Relaxed structures: Fd-3m MgCu2(100) on Fm-3m NaCl(100)

5 cells of MgCu2(100) on 8 of NaCl(100), with [031] along [001]; the film is strained by +1.2% and +1.2% in the plane and −1.0% along its normal. The learned potential PET-MAD placed the film on the substrate, for up to three pairs of terminations. DFT then relaxed up to 6 Å on each side of the interface, with the rest of the substrate held and the rest of the film rigid, and the same atoms of each slab alone.

The interface (56 Cl, 70 Cu, 35 Mg and 56 Na atoms), relaxed in r2SCAN+rVV10:
217
Lattice="7.8509 7.8509 0 -7.8509 7.8509 0 0 0 43.2" pbc="T T F"
Cl -1.96 1.96 6.64
Cl -5.885 5.886 6.64
Cl -1.96 5.886 6.64
Cl 1.966 5.886 6.64
Cl -5.885 9.811 6.64
Cl -1.96 9.811 6.64
Cl 1.966 9.811 6.64
Cl -1.96 13.737 6.64
Na -3.922 3.925 6.746
Na 0.003 3.925 6.746
Na 0.003 7.85 6.746
Na 3.929 7.85 6.746
Na -7.848 7.85 6.746
Na -3.922 7.85 6.746
Na -3.922 11.775 6.746
Na 0.003 11.775 6.746
Na -1.952 1.968 9.454
Cl -3.923 3.925 9.485
Cl 0.002 3.925 9.485
Na -5.877 5.893 9.454
Na -1.952 5.893 9.454
Na 1.974 5.893 9.454
Cl -7.848 7.85 9.485
Cl -3.923 7.85 9.485
Cl 0.003 7.85 9.485
Cl 3.928 7.85 9.485
Na -5.877 9.819 9.454
Na -1.952 9.819 9.454
Na 1.974 9.819 9.454
Cl -3.923 11.776 9.485
Cl 0.003 11.776 9.485
Na -1.952 13.744 9.454
Na 0 0 12.252
Cl -1.963 1.963 12.252
Cl 1.963 1.963 12.252
Na -3.925 3.926 12.252
Na 0 3.926 12.252
Na 3.926 3.926 12.252
Cl -5.888 5.888 12.252
Cl -1.963 5.888 12.252
Cl 1.963 5.888 12.252
Cl 5.888 5.888 12.252
Na -3.925 7.851 12.252
Na 0 7.851 12.252
Na 3.925 7.851 12.252
Cl -1.963 9.814 12.252
Cl 1.963 9.814 12.252
Na 0 11.776 12.252
Cl 0 0 15.028
Na -1.963 1.963 15.028
Na 1.963 1.963 15.028
Cl -3.925 3.926 15.028
Cl 0 3.926 15.028
Cl 3.926 3.926 15.028
Na -5.888 5.888 15.028
Na -1.963 5.888 15.028
Na 1.963 5.888 15.028
Na 5.888 5.888 15.028
Cl -3.925 7.851 15.028
Cl 0 7.851 15.028
Cl 3.925 7.851 15.028
Na -1.963 9.814 15.028
Na 1.963 9.814 15.028
Cl 0 11.776 15.028
Na 0 0 17.803
Cl -1.963 1.963 17.803
Cl 1.963 1.963 17.803
Na -3.925 3.926 17.803
Na 0 3.926 17.803
Na 3.926 3.926 17.803
Cl -5.888 5.888 17.803
Cl -1.963 5.888 17.803
Cl 1.963 5.888 17.803
Cl 5.888 5.888 17.803
Na -3.925 7.851 17.803
Na 0 7.851 17.803
Na 3.925 7.851 17.803
Cl -1.963 9.814 17.803
Cl 1.963 9.814 17.803
Na 0 11.776 17.803
Na -5.858 5.988 20.498
Cl 7.773 7.862 20.486
Cl 0.081 11.784 20.485
Na -1.993 13.66 20.506
Na 1.873 1.966 20.575
Cl -3.908 4.016 20.575
Na 1.937 5.839 20.561
Na -1.932 5.976 20.56
Cl 3.916 7.788 20.584
Cl -3.893 7.956 20.618
Na -1.88 9.841 20.584
Na 2.044 9.81 20.574
Na 5.82 9.844 20.573
Cl -3.965 11.7 20.629
Cl -0.064 3.942 20.671
Cl 0.068 7.875 20.674
Na 7.53 7.724 23.125
Na 0.339 11.921 23.116
Cl -5.883 6.123 23.183
Cl -1.956 13.529 23.201
Na -3.935 4.25 23.335
Cl 5.656 9.807 23.349
Cl 1.63 1.812 23.409
Cl 1.954 5.674 23.377
Cl -1.957 6.195 23.383
Na 3.979 7.591 23.363
Na -3.989 8.105 23.434
Cl 2.235 9.882 23.374
Cl -1.65 10.021 23.414
Na -3.895 11.576 23.466
Na -0.259 3.875 23.694
Na 0.257 7.987 23.703
Mg 3.879 9.881 25.726
Mg -6.845 8.628 25.819
Mg -1.063 11.209 25.825
Mg 2.26 5.323 25.851
Mg -2.303 6.618 25.851
Cu 1.163 13.374 26.514
Cu -1.222 14.288 26.517
Cu -1.941 3.98 26.614
Cu -4.365 4.74 26.584
Cu 4.308 7.206 26.595
Cu 1.878 7.957 26.623
Cu -2.896 9.362 26.592
Cu -5.006 10.454 26.597
Cu 0.354 3.34 26.671
Cu -0.409 8.619 26.667
Mg -4.697 7.482 27.431
Mg 6.314 9.114 27.374
Mg 1.474 10.695 27.378
Mg -3.207 12.326 27.444
Mg -0.024 5.977 27.538
Cu -0.469 12.645 28.175
Cu 0.415 15.02 28.169
Cu 1.21 1.698 28.282
Cu 1.956 4.054 28.316
Cu -2.783 5.551 28.3
Cu 2.73 6.401 28.308
Cu -2.012 7.903 28.309
Cu 3.491 8.755 28.257
Cu -1.264 10.261 28.28
Cu 4.296 11.049 28.251
Mg 5.488 6.787 29.118
Mg -3.953 9.902 29.144
Mg 2.309 13.024 29.113
Mg -0.821 3.599 29.172
Mg 0.764 8.359 29.173
Cu -0.411 0.858 29.957
Cu 3.526 4.825 30.003
Cu 1.151 5.594 30.012
Cu -1.208 6.365 30.009
Cu -3.581 7.131 29.998
Cu -5.915 7.931 29.969
Cu 5.086 9.503 29.972
Cu 2.709 10.308 29.974
Cu 0.356 11.102 29.958
Cu -1.99 11.878 29.971
Mg 1.549 2.839 30.828
Mg -3.183 4.405 30.819
Mg 3.128 7.554 30.821
Mg -1.605 9.119 30.827
Mg -0.026 13.831 30.787
Cu -1.205 2.447 31.704
Cu -0.42 4.802 31.704
Cu 5.075 5.587 31.704
Cu -5.131 6.373 31.704
Cu 0.365 7.158 31.704
Cu 5.86 7.943 31.704
Cu -4.346 8.728 31.704
Cu 1.15 9.513 31.704
Cu -3.561 11.083 31.704
Cu 1.935 11.868 31.704
Mg 2.329 5.194 32.533
Mg -2.382 6.764 32.533
Mg -7.092 8.334 32.533
Mg 3.899 9.904 32.533
Mg -0.812 11.474 32.533
Cu 0.364 3.231 33.401
Cu -1.987 4.016 33.403
Cu -4.346 4.801 33.401
Cu 4.294 7.156 33.403
Cu 1.935 7.942 33.401
Cu -0.417 8.726 33.403
Cu -2.776 9.512 33.401
Cu -5.127 10.297 33.403
Cu 1.153 13.437 33.403
Cu -1.206 14.222 33.401
Mg -0.027 5.976 34.226
Mg -4.738 7.546 34.226
Mg 6.254 9.116 34.226
Mg 1.543 10.687 34.226
Mg -3.167 12.257 34.226
Cu 1.151 1.666 35.086
Cu 1.931 4.01 35.089
Cu -2.78 5.58 35.089
Cu 2.721 6.376 35.086
Cu -1.989 7.946 35.086
Cu 3.501 8.72 35.089
Cu -1.21 10.29 35.089
Cu 4.291 11.087 35.086
Cu -0.419 12.657 35.086
Cu 0.36 15.001 35.089
Mg -0.811 3.622 36.011
Mg 5.47 6.762 36.011
Mg 0.759 8.332 36.011
Mg -3.951 9.902 36.011
Mg 2.33 13.043 36.011
Cu -0.47 0.894 36.666
Cu 3.558 4.783 36.662
Cu 1.1 5.604 36.666
Cu -1.152 6.353 36.662
Cu -3.61 7.174 36.666
Cu -5.863 7.923 36.662
Cu 5.128 9.493 36.662
Cu 2.67 10.315 36.666
Cu 0.418 11.064 36.662
Cu -2.04 11.885 36.666

The strained slab of Fd-3m MgCu2(100) alone (70 Cu and 35 Mg atoms), relaxed in r2SCAN+rVV10:
105
Lattice="7.8509 7.8509 0 -7.8509 7.8509 0 0 0 24" pbc="T T F"
Mg 2.326 5.2 6.561
Mg -2.384 6.772 6.561
Mg -7.094 8.342 6.561
Mg 3.896 9.911 6.561
Mg -0.815 11.48 6.561
Cu 0.336 3.245 7.333
Cu -1.963 4.017 7.332
Cu -4.375 4.815 7.332
Cu 4.318 7.158 7.332
Cu 1.906 7.956 7.332
Cu -0.392 8.728 7.332
Cu -2.805 9.526 7.332
Cu -5.103 10.298 7.332
Cu 1.178 13.438 7.332
Cu -1.235 14.236 7.332
Mg -0.029 5.985 8.181
Mg -4.74 7.555 8.181
Mg 6.252 9.125 8.181
Mg 1.541 10.696 8.18
Mg -3.17 12.266 8.181
Cu 1.149 1.672 9.019
Cu 1.935 4.019 9.019
Cu -2.776 5.59 9.019
Cu 2.719 6.382 9.018
Cu -1.991 7.952 9.018
Cu 3.505 8.73 9.019
Cu -1.206 10.3 9.019
Cu 4.289 11.093 9.018
Cu -0.421 12.663 9.018
Cu 0.365 15.011 9.018
Mg -0.813 3.63 9.884
Mg 5.467 6.771 9.884
Mg 0.757 8.341 9.884
Mg -3.954 9.911 9.884
Mg 2.327 13.051 9.884
Cu -0.423 0.879 10.727
Cu 3.508 4.813 10.727
Cu 1.147 5.59 10.727
Cu -1.203 6.383 10.727
Cu -3.563 7.16 10.727
Cu -5.913 7.953 10.727
Cu 5.078 9.523 10.727
Cu 2.717 10.3 10.727
Cu 0.368 11.094 10.727
Cu -1.993 11.871 10.727
Mg 1.542 2.846 11.571
Mg -3.168 4.416 11.57
Mg 3.113 7.556 11.571
Mg -1.598 9.127 11.571
Mg -0.028 13.837 11.57
Cu -1.206 2.454 12.444
Cu -0.42 4.809 12.444
Cu 5.075 5.595 12.444
Cu -5.131 6.38 12.444
Cu 0.365 7.165 12.444
Cu 5.86 7.95 12.444
Cu -4.346 8.735 12.444
Cu 1.15 9.52 12.444
Cu -3.561 11.09 12.444
Cu 1.935 11.875 12.444
Mg 2.329 5.201 13.273
Mg -2.382 6.771 13.273
Mg -7.092 8.341 13.273
Mg 3.899 9.911 13.273
Mg -0.812 11.481 13.273
Cu 0.364 3.238 14.141
Cu -1.987 4.023 14.143
Cu -4.346 4.808 14.141
Cu 4.294 7.163 14.143
Cu 1.934 7.949 14.141
Cu -0.417 8.733 14.143
Cu -2.776 9.519 14.141
Cu -5.127 10.304 14.143
Cu 1.153 13.444 14.143
Cu -1.206 14.23 14.141
Mg -0.027 5.983 14.965
Mg -4.738 7.553 14.965
Mg 6.254 9.123 14.965
Mg 1.543 10.694 14.965
Mg -3.167 12.264 14.965
Cu 1.151 1.673 15.826
Cu 1.931 4.017 15.829
Cu -2.78 5.587 15.829
Cu 2.721 6.383 15.826
Cu -1.99 7.954 15.826
Cu 3.501 8.727 15.829
Cu -1.21 10.297 15.829
Cu 4.291 11.094 15.826
Cu -0.419 12.664 15.826
Cu 0.36 15.008 15.829
Mg -0.811 3.629 16.751
Mg 5.47 6.769 16.751
Mg 0.759 8.339 16.751
Mg -3.951 9.909 16.751
Mg 2.329 13.05 16.751
Cu -0.47 0.901 17.405
Cu 3.558 4.79 17.402
Cu 1.1 5.611 17.405
Cu -1.153 6.36 17.402
Cu -3.611 7.182 17.405
Cu -5.863 7.931 17.402
Cu 5.128 9.501 17.402
Cu 2.67 10.322 17.405
Cu 0.418 11.071 17.402
Cu -2.04 11.892 17.405

The interface (56 Cl, 70 Cu, 35 Mg and 56 Na atoms), relaxed in r2SCAN+rVV10:
217
Lattice="7.8509 7.8509 0 -7.8509 7.8509 0 0 0 43.2" pbc="T T F"
Cl -1.96 1.96 6.585
Cl -5.885 5.886 6.585
Cl -1.96 5.886 6.585
Cl 1.966 5.886 6.585
Cl -5.885 9.811 6.585
Cl -1.96 9.811 6.585
Cl 1.966 9.811 6.585
Cl -1.96 13.737 6.585
Na -3.922 3.925 6.691
Na 0.003 3.925 6.691
Na 0.003 7.85 6.691
Na 3.929 7.85 6.691
Na -7.848 7.85 6.691
Na -3.922 7.85 6.691
Na -3.922 11.775 6.691
Na 0.003 11.775 6.691
Na -1.952 1.968 9.399
Cl -3.923 3.925 9.43
Cl 0.002 3.925 9.43
Na -5.877 5.893 9.399
Na -1.952 5.893 9.399
Na 1.974 5.893 9.399
Cl -7.848 7.85 9.43
Cl -3.923 7.85 9.43
Cl 0.003 7.85 9.43
Cl 3.928 7.85 9.43
Na -5.877 9.819 9.399
Na -1.952 9.819 9.399
Na 1.974 9.819 9.399
Cl -3.923 11.776 9.43
Cl 0.003 11.776 9.43
Na -1.952 13.744 9.399
Na 0 0 12.197
Cl -1.963 1.963 12.197
Cl 1.963 1.963 12.197
Na -3.925 3.926 12.197
Na 0 3.926 12.197
Na 3.926 3.926 12.197
Cl -5.888 5.888 12.197
Cl -1.963 5.888 12.197
Cl 1.963 5.888 12.197
Cl 5.888 5.888 12.197
Na -3.925 7.851 12.197
Na 0 7.851 12.197
Na 3.925 7.851 12.197
Cl -1.963 9.814 12.197
Cl 1.963 9.814 12.197
Na 0 11.776 12.197
Cl 0 0 14.973
Na -1.963 1.963 14.973
Na 1.963 1.963 14.973
Cl -3.925 3.926 14.973
Cl 0 3.926 14.973
Cl 3.926 3.926 14.973
Na -5.888 5.888 14.973
Na -1.963 5.888 14.973
Na 1.963 5.888 14.973
Na 5.888 5.888 14.973
Cl -3.925 7.851 14.973
Cl 0 7.851 14.973
Cl 3.925 7.851 14.973
Na -1.963 9.814 14.973
Na 1.963 9.814 14.973
Cl 0 11.776 14.973
Na 0 0 17.749
Cl -1.963 1.963 17.749
Cl 1.963 1.963 17.749
Na -3.925 3.926 17.749
Na 0 3.926 17.749
Na 3.926 3.926 17.749
Cl -5.888 5.888 17.749
Cl -1.963 5.888 17.749
Cl 1.963 5.888 17.749
Cl 5.888 5.888 17.749
Na -3.925 7.851 17.749
Na 0 7.851 17.749
Na 3.925 7.851 17.749
Cl -1.963 9.814 17.749
Cl 1.963 9.814 17.749
Na 0 11.776 17.749
Na 1.939 1.956 20.513
Cl -3.906 3.928 20.5
Na -1.939 5.9 20.511
Na 1.955 5.875 20.523
Cl 7.826 7.839 20.498
Cl -3.92 7.855 20.488
Na -1.961 9.804 20.525
Na 1.984 9.808 20.512
Na 5.883 9.807 20.508
Cl -3.941 11.755 20.55
Cl -0.004 11.757 20.487
Na -1.983 13.712 20.509
Na 1.96 13.735 20.48
Cl -0.009 3.922 20.564
Cl 3.924 7.832 20.552
Cl 0.016 7.857 20.556
Na -3.926 3.976 23.215
Na -3.96 7.834 23.183
Na 0.03 11.784 23.181
Cl 1.96 13.735 23.189
Na -0.015 15.636 23.21
Cl 1.922 1.93 23.298
Cl -1.93 5.933 23.312
Cl 1.942 5.872 23.337
Na 3.976 7.811 23.343
Cl -1.957 9.79 23.343
Cl 2.012 9.832 23.304
Cl 5.867 9.797 23.304
Na -3.959 11.669 23.333
Cl -1.994 13.663 23.299
Na -0.071 3.911 23.396
Na 0.055 7.929 23.359
Cu 0.928 6.091 25.829
Cu -1.542 6.832 25.783
Cu -6.192 8.521 25.835
Cu 2.463 10.806 25.824
Cu -2.186 12.519 25.806
Cu -0.628 1.388 25.925
Cu 3.205 5.419 25.903
Cu 4.775 10.106 25.873
Cu -3.767 7.659 26.026
Cu 0.038 11.682 26.029
Mg -1.878 9.681 26.344
Mg 1.312 3.38 26.612
Mg -3.467 4.937 26.59
Mg 2.83 8.117 26.639
Mg -0.249 14.4 26.567
Cu -0.665 5.327 27.446
Cu 0.076 7.72 27.375
Cu -3.795 11.62 27.397
Cu -1.447 3.009 27.482
Cu 4.812 6.166 27.485
Cu -5.436 6.934 27.509
Cu 5.566 8.497 27.486
Cu -4.615 9.307 27.487
Cu 0.889 10.033 27.489
Cu 1.721 12.401 27.504
Mg 0.502 1.034 28.345
Mg 2.053 5.748 28.342
Mg -2.594 7.323 28.339
Mg 3.636 10.459 28.329
Mg -1.122 12.023 28.345
Cu 2.478 3.029 29.172
Cu 0.106 3.785 29.192
Cu -2.243 4.586 29.172
Cu -4.597 5.365 29.186
Cu 6.383 6.922 29.176
Cu 4.025 7.714 29.2
Cu 1.647 8.46 29.173
Cu -0.695 9.266 29.152
Cu -3.028 10.073 29.154
Cu 0.876 13.974 29.181
Mg 4.412 4.964 30.027
Mg -0.286 6.53 30.026
Mg -4.984 8.102 30.027
Mg 5.991 9.674 30.025
Mg 1.27 11.239 30.025
Cu 0.888 2.215 30.899
Cu 1.673 4.57 30.899
Cu -3.037 6.14 30.899
Cu 2.459 6.925 30.899
Cu -2.252 8.496 30.899
Cu 3.244 9.281 30.899
Cu -1.467 10.851 30.899
Cu 4.029 11.636 30.899
Cu -0.682 13.206 30.899
Cu 0.103 15.561 30.899
Mg -1.075 4.176 31.734
Mg 5.205 7.317 31.734
Mg 0.495 8.887 31.734
Mg -4.216 10.457 31.734
Mg 2.065 13.598 31.734
Cu -0.684 1.429 32.59
Cu 3.249 5.354 32.588
Cu 0.886 6.14 32.59
Cu -1.462 6.925 32.588
Cu -3.825 7.71 32.59
Cu -6.172 8.495 32.588
Cu 4.819 10.065 32.588
Cu 2.456 10.851 32.59
Cu 0.109 11.635 32.588
Cu -2.254 12.421 32.59
Mg 1.28 3.391 33.43
Mg -3.43 4.961 33.43
Mg 2.85 8.101 33.43
Mg -1.86 9.672 33.43
Mg -0.29 14.382 33.43
Cu -1.466 3 34.298
Cu -0.685 5.356 34.296
Cu 4.814 6.141 34.298
Cu -5.396 6.926 34.296
Cu 0.104 7.711 34.298
Cu 5.595 8.496 34.296
Cu -4.607 9.281 34.298
Cu 0.885 10.066 34.296
Cu -3.826 11.637 34.296
Cu 1.674 12.421 34.298
Mg 0.493 1.035 35.122
Mg 2.063 5.746 35.122
Mg -2.647 7.316 35.122
Mg 3.634 10.456 35.122
Mg -1.077 12.027 35.122
Cu 2.44 3.006 35.983
Cu 0.122 3.784 35.981
Cu -2.271 4.576 35.983
Cu -4.589 5.354 35.981
Cu 6.402 6.924 35.981
Cu 4.01 7.717 35.983
Cu 1.692 8.494 35.981
Cu -0.7 9.287 35.983
Cu -3.019 10.064 35.981
Cu 0.87 13.997 35.983
Mg 4.417 4.964 36.737
Mg -0.293 6.534 36.737
Mg -5.004 8.105 36.737
Mg 5.987 9.675 36.737
Mg 1.277 11.245 36.737

The strained slab of Fd-3m MgCu2(100) alone (70 Cu and 35 Mg atoms), relaxed in r2SCAN+rVV10:
105
Lattice="7.8509 7.8509 0 -7.8509 7.8509 0 0 0 24" pbc="T T F"
Cu -0.638 1.412 6.572
Cu 3.193 5.375 6.572
Cu 0.932 6.122 6.572
Cu -1.518 6.945 6.572
Cu -3.779 7.692 6.572
Cu -6.229 8.515 6.572
Cu 4.763 10.085 6.572
Cu 2.502 10.833 6.572
Cu 0.052 11.656 6.572
Cu -2.208 12.403 6.572
Mg 1.277 3.393 7.162
Mg -3.433 4.963 7.162
Mg 2.847 8.104 7.162
Mg -1.863 9.674 7.162
Mg -0.293 14.384 7.162
Cu -1.467 3.01 8.15
Cu -0.69 5.347 8.15
Cu 4.813 6.15 8.15
Cu -5.4 6.917 8.15
Cu 0.103 7.72 8.15
Cu 5.591 8.487 8.15
Cu -4.608 9.291 8.15
Cu 0.881 10.057 8.15
Cu -3.83 11.628 8.15
Cu 1.673 12.431 8.15
Mg 0.492 1.038 9.012
Mg 2.062 5.748 9.012
Mg -2.648 7.319 9.012
Mg 3.632 10.459 9.012
Mg -1.078 12.029 9.012
Cu 2.451 3.008 9.84
Cu 0.103 3.779 9.84
Cu -2.26 4.578 9.84
Cu -4.608 5.349 9.84
Cu 6.384 6.919 9.84
Cu 4.021 7.718 9.84
Cu 1.673 8.489 9.84
Cu -0.69 9.289 9.84
Cu -3.037 10.06 9.84
Cu 0.881 13.999 9.84
Mg 4.418 4.963 10.698
Mg -0.293 6.533 10.698
Mg -5.003 8.104 10.698
Mg 5.988 9.674 10.698
Mg 1.277 11.244 10.698
Cu 0.885 2.216 11.565
Cu 1.67 4.572 11.565
Cu -3.041 6.142 11.565
Cu 2.455 6.927 11.565
Cu -2.256 8.497 11.565
Cu 3.24 9.282 11.565
Cu -1.471 10.852 11.565
Cu 4.025 11.638 11.565
Cu -0.686 13.208 11.565
Cu 0.099 15.563 11.565
Mg -1.079 4.178 12.399
Mg 5.202 7.319 12.399
Mg 0.491 8.889 12.399
Mg -4.22 10.459 12.399
Mg 2.061 13.599 12.399
Cu -0.688 1.431 13.256
Cu 3.245 5.356 13.254
Cu 0.882 6.142 13.256
Cu -1.465 6.926 13.254
Cu -3.828 7.712 13.256
Cu -6.176 8.496 13.254
Cu 4.815 10.066 13.254
Cu 2.452 10.852 13.256
Cu 0.105 11.637 13.254
Cu -2.258 12.422 13.256
Mg 1.276 3.393 14.096
Mg -3.434 4.963 14.096
Mg 2.847 8.103 14.096
Mg -1.864 9.673 14.096
Mg -0.294 14.384 14.096
Cu -1.47 3.002 14.964
Cu -0.689 5.357 14.961
Cu 4.811 6.142 14.964
Cu -5.4 6.928 14.961
Cu 0.1 7.712 14.964
Cu 5.591 8.498 14.961
Cu -4.611 9.283 14.964
Cu 0.881 10.068 14.961
Cu -3.83 11.638 14.961
Cu 1.67 12.423 14.964
Mg 0.489 1.037 15.787
Mg 2.059 5.747 15.787
Mg -2.651 7.318 15.787
Mg 3.63 10.458 15.787
Mg -1.081 12.028 15.787
Cu 2.436 3.008 16.648
Cu 0.118 3.785 16.647
Cu -2.274 4.578 16.648
Cu -4.593 5.355 16.647
Cu 6.398 6.926 16.647
Cu 4.006 7.718 16.648
Cu 1.688 8.496 16.647
Cu -0.704 9.288 16.648
Cu -3.023 10.066 16.647
Cu 0.866 13.999 16.648
Mg 4.413 4.966 17.403
Mg -0.297 6.536 17.403
Mg -5.008 8.106 17.403
Mg 5.984 9.676 17.403
Mg 1.273 11.247 17.403
